Relaxed structures: P63mc CdS(10-10) on Pmn21 Ag3PSe4(010)

2 cells of CdS(10-10) on 1 of Ag3PSe4(010), with [0001] along [001]; the film is strained by +0.8% and −3.9% in the plane and +2.0% along its normal. The learned potential PET-MAD placed the film on the substrate, for up to three pairs of terminations. DFT then relaxed up to 6 Å on each side of the interface, with the rest of the substrate held and the rest of the film rigid, and the same atoms of each slab alone.

The interface (24 Ag, 24 Cd, 8 P, 24 S and 32 Se atoms), relaxed in r2SCAN+rVV10:
112
Lattice="6.8173 0 0 0 7.9721 0 0 0 64" pbc="T T F"
Se 3.828 1.784 7.686
Se 3.832 6.195 7.685
Se 0.912 7.962 8.675
P 3.138 0.003 8.83
Ag 6.082 2.116 8.831
Ag 6.08 5.837 8.818
Ag 3.67 3.989 9.19
Se 0.799 3.983 9.719
Se 4.055 0.003 10.889
Ag 6.797 0 11.16
Se 4.387 3.985 11.722
P 6.618 3.987 11.7
Ag 3.01 1.806 12.454
Ag 3.01 6.166 12.454
Se 0.468 2.17 12.781
Se 0.468 5.802 12.781
Se 3.877 1.816 14.99
Se 3.877 6.157 14.99
Ag 6.419 2.18 15.318
Ag 6.419 5.792 15.318
Se 0.975 0 16.066
P 3.195 0 16.11
Ag 3.405 3.986 16.435
Se 0.72 3.986 16.81
Se 4.129 0 18.127
Ag 6.814 0 18.502
P 6.604 3.986 18.828
Se 4.384 3.986 18.871
Ag 3.01 1.806 19.619
Ag 3.01 6.166 19.619
Se 0.468 2.17 19.947
Se 0.468 5.802 19.947
Se 3.877 1.816 22.156
Se 3.877 6.157 22.156
Ag 6.419 2.18 22.484
Ag 6.419 5.792 22.484
Se 0.975 0 23.232
P 3.195 0 23.276
Ag 3.405 3.986 23.601
Se 0.72 3.986 23.976
Se 4.129 0 25.293
Ag 6.814 0 25.668
Se 4.384 3.986 26.037
P 6.604 3.986 25.994
Ag 3.01 1.806 26.785
Ag 3.01 6.166 26.785
Se 0.468 2.17 27.113
Se 0.468 5.802 27.113
Se 3.877 1.816 29.322
Se 3.877 6.157 29.322
Ag 6.419 2.18 29.65
Ag 6.419 5.792 29.65
Se 0.97 0 30.33
P 3.188 0 30.452
Ag 3.463 3.987 30.697
Se 0.766 3.986 31.136
Se 4.04 7.967 32.504
Ag 6.697 0.006 32.708
Se 4.409 3.982 33.118
P 6.601 3.987 33.129
Ag 3.142 1.836 34.127
Ag 3.138 6.125 34.128
Se 0.523 2.132 34.183
Se 0.518 5.844 34.18
S 3.808 1.953 36.524
S 3.808 6.004 36.525
Cd 6.278 2.033 36.706
Cd 6.278 5.931 36.705
Cd 3 3.979 37.763
S 0.453 7.968 37.81
S 0.462 3.982 37.915
Cd 3.002 7.965 37.855
S 3.842 3.97 40.172
S 3.882 7.957 40.216
Cd 6.419 7.967 40.21
Cd 6.362 3.981 40.271
S 0.46 1.988 41.505
Cd 3 1.976 41.477
S 0.46 5.974 41.505
Cd 3 5.962 41.477
S 3.867 1.984 43.855
Cd 6.409 1.98 43.883
S 3.867 5.97 43.855
Cd 6.409 5.966 43.883
Cd 3 3.969 45.142
Cd 3 7.955 45.142
S 0.46 3.981 45.17
S 0.46 7.967 45.17
S 3.867 3.977 47.519
Cd 6.409 3.973 47.548
S 3.867 7.963 47.519
Cd 6.409 7.959 47.548
S 0.46 1.988 48.834
Cd 3 1.976 48.807
S 0.46 5.974 48.834
Cd 3 5.962 48.807
S 3.867 1.984 51.184
Cd 6.409 1.98 51.213
S 3.867 5.97 51.184
Cd 6.409 5.966 51.213
Cd 2.934 3.975 52.394
Cd 2.934 7.961 52.394
S 0.406 3.975 52.542
S 0.406 7.961 52.542
S 3.785 3.977 54.793
S 3.785 7.963 54.793
Cd 6.36 3.976 54.986
Cd 6.36 7.962 54.986
Cd 2.482 1.983 55.509
Cd 2.482 5.969 55.509
S 0.229 1.983 56.322
S 0.229 5.969 56.322

The strained slab of P63mc CdS(10-10) alone (24 Cd and 24 S atoms), relaxed in r2SCAN+rVV10:
48
Lattice="6.8173 0 0 0 7.9721 0 0 0 33.6" pbc="T T F"
S 3.644 1.983 6.825
S 3.644 5.969 6.825
Cd 5.897 1.985 7.637
Cd 5.897 5.971 7.637
Cd 2.952 3.976 8.157
Cd 2.952 7.962 8.157
S 0.378 3.978 8.351
S 0.378 7.965 8.351
S 3.811 3.97 10.607
S 3.811 7.956 10.607
Cd 6.339 3.977 10.748
Cd 6.339 7.963 10.748
Cd 2.996 1.974 11.931
Cd 2.996 5.96 11.931
S 0.456 1.986 11.959
S 0.456 5.972 11.959
S 3.863 1.982 14.308
Cd 6.405 1.978 14.337
S 3.863 5.968 14.308
Cd 6.405 5.964 14.337
S 0.456 3.979 15.623
Cd 2.996 3.967 15.596
S 0.456 7.965 15.623
Cd 2.996 7.953 15.596
S 3.863 3.975 17.973
Cd 6.405 3.971 18.002
S 3.863 7.961 17.973
Cd 6.405 7.957 18.002
S 0.456 1.986 19.288
Cd 2.996 1.974 19.26
S 0.456 5.972 19.288
Cd 2.996 5.96 19.26
S 3.863 1.982 21.637
S 3.863 5.968 21.637
Cd 6.405 1.978 21.666
Cd 6.405 5.964 21.666
Cd 2.929 3.974 22.848
Cd 2.929 7.96 22.848
S 0.401 3.973 22.995
S 0.401 7.959 22.995
S 3.781 3.975 25.246
S 3.781 7.962 25.246
Cd 6.356 3.974 25.439
Cd 6.356 7.96 25.439
Cd 2.478 1.981 25.962
Cd 2.478 5.967 25.962
S 0.225 1.981 26.775
S 0.225 5.967 26.775
